Relaxed crystal structures

CdAu2SnSe3S (Cm), relaxed in r2SCAN+rVV10:
{"group": "Cm", "cell": {"a": 8.476, "b": 8.35, "c": 7.218, "beta": 125.82}, "sites": [["Au", "4b", 0, 0.1912, 0], ["Cd", "2a", 0.6223, 0, 0.4939], ["Sn", "2a", 1.0716, 0, 0.4694], ["Se", "2a", 0.7007, 0, 0.1959], ["Se", "4b", 0.1548, 0.2423, 0.7324], ["S", "2a", 0.227, 0, 0.2696]]}

Ag2HgSnSe4 (I-42m), relaxed in r2SCAN+rVV10:
{"group": "I-42m", "cell": {"a": 5.998, "c": 12.308}, "sites": [["Ag", "4d", 0, 0.5, 0.25], ["Hg", "2a", 0, 0, 0], ["Sn", "2b", 0, 0, 0.5], ["Se", "8i", 0.259, 0.259, 0.1253]]}
